Relaxed crystal structures

ScPt (Pm-3m), relaxed in revTPSS:
{"group": "Pm-3m", "cell": {"a": 3.268}, "sites": [["Sc", "1a", 0, 0, 0], ["Pt", "1b", 0.5, 0.5, 0.5]]}
